Relaxed surfaces of Th2Pt4Ir2Ga (P-1)

Miller indices refer to the conventional cell with roughly a = 5.6 Å, b = 5.6 Å, c = 6.3 Å, alpha = 102.1°, beta = 102.1°, gamma = 60.3°. A slab's termination, or an adsorbate's site, needn't be the most stable one. Unless it was free, the lattice is the bulk crystal's, which may come from another functional.

A (001) slab (2 Ga, 4 Ir, 8 Pt and 4 Th atoms), relaxed in RPBE:
18
Lattice="5.6418 0 0 2.795 4.9846 0 0 0 25.7124" pbc="T T F"
Pt 2.797 0.217 7.854
Pt 5.696 0.205 7.884
Ir 7.061 2.607 8.027
Th 4.236 2.697 8.855
Ga 7.005 4.424 9.793
Th 1.416 1.167 10.706
Ir 4.271 1.242 11.606
Pt 2.836 3.619 11.713
Pt 5.587 3.658 11.731
Pt 4.081 4.718 13.999
Pt 6.973 4.679 13.982
Ir 5.493 2.111 14.106
Th 2.707 2.185 15.007
Ga 5.554 3.913 15.919
Th 5.528 0.655 16.858
Ir 2.703 0.746 17.685
Pt 4.068 3.147 17.829
Pt 6.968 3.135 17.858

A (001) slab with H added as an adsorbate (2 Ga, 1 H, 4 Ir, 8 Pt and 4 Th atoms), relaxed in RPBE with the first 12 atoms held:
19
Lattice="5.6418 0 0 2.795 4.9846 0 0 0 25.7124" pbc="T T F"
Pt 2.797 0.217 6.604
Pt 5.696 0.205 6.634
Ir 7.061 2.607 6.777
Th 4.236 2.697 7.605
Ga 7.005 4.424 8.543
Th 1.416 1.167 9.456
Ir 4.271 1.242 10.356
Pt 2.836 3.619 10.463
Pt 5.587 3.658 10.481
Pt 4.081 4.718 12.749
Pt 6.973 4.679 12.732
Ir 5.493 2.111 12.856
Th 2.709 2.184 13.719
Ga 5.545 3.904 14.679
Th 5.514 0.621 15.601
Ir 2.699 0.738 16.501
Pt 7.005 3.046 16.613
Pt 4.081 3.117 16.576
H 6.544 4.614 17.414

A (001) slab with H added as an adsorbate (2 Ga, 1 H, 4 Ir, 8 Pt and 4 Th atoms), relaxed in RPBE with the first 12 atoms held:
19
Lattice="5.6418 0 0 2.795 4.9846 0 0 0 25.7124" pbc="T T F"
Pt 2.797 0.217 6.604
Pt 5.696 0.205 6.634
Ir 7.061 2.607 6.777
Th 4.236 2.697 7.605
Ga 7.005 4.424 8.543
Th 1.416 1.167 9.456
Ir 4.271 1.242 10.356
Pt 2.836 3.619 10.463
Pt 5.587 3.658 10.481
Pt 4.081 4.718 12.749
Pt 6.973 4.679 12.732
Ir 5.493 2.111 12.856
Th 2.706 2.184 13.678
Ga 5.554 3.909 14.672
Th 5.532 0.63 15.597
Ir 2.708 0.718 16.511
Pt 4.05 3.083 16.6
Pt 6.982 3.078 16.632
H 5.49 4.119 17.363

A (001) slab with H added as an adsorbate (2 Ga, 1 H, 4 Ir, 8 Pt and 4 Th atoms), relaxed in RPBE with the first 12 atoms held:
19
Lattice="5.6418 0 0 2.795 4.9846 0 0 0 25.7124" pbc="T T F"
Pt 2.797 0.217 6.604
Pt 5.696 0.205 6.634
Ir 7.061 2.607 6.777
Th 4.236 2.697 7.605
Ga 7.005 4.424 8.543
Th 1.416 1.167 9.456
Ir 4.271 1.242 10.356
Pt 2.836 3.619 10.463
Pt 5.587 3.658 10.481
Pt 4.081 4.718 12.749
Pt 6.973 4.679 12.732
Ir 5.493 2.111 12.856
Th 2.699 2.185 13.758
Ga 5.572 3.898 14.652
Th 5.525 0.656 15.612
Ir 2.728 0.647 16.505
Pt 7.026 3.103 16.588
Pt 4.158 3.191 16.634
H 3.749 1.689 17.514

A (001) slab with CH3 added as an adsorbate (1 C, 2 Ga, 3 H, 4 Ir, 8 Pt and 4 Th atoms), relaxed in RPBE with the first 12 atoms held:
22
Lattice="5.6418 0 0 2.795 4.9846 0 0 0 25.7124" pbc="T T F"
Pt 2.797 0.217 6.604
Pt 5.696 0.205 6.634
Ir 7.061 2.607 6.777
Th 4.236 2.697 7.605
Ga 7.005 4.424 8.543
Th 1.416 1.167 9.456
Ir 4.271 1.242 10.356
Pt 2.836 3.619 10.463
Pt 5.587 3.658 10.481
Pt 4.081 4.718 12.749
Pt 6.973 4.679 12.732
Ir 5.493 2.111 12.856
Th 2.704 2.188 13.743
Ga 5.543 3.924 14.678
Th 5.518 0.598 15.64
Ir 2.755 0.594 16.613
Pt 4.07 3.047 16.553
Pt 6.989 3.011 16.571
C 3.042 0.693 18.742
H 4.055 1.016 19.028
H 5.656 4.675 19.149
H 2.324 1.404 19.175
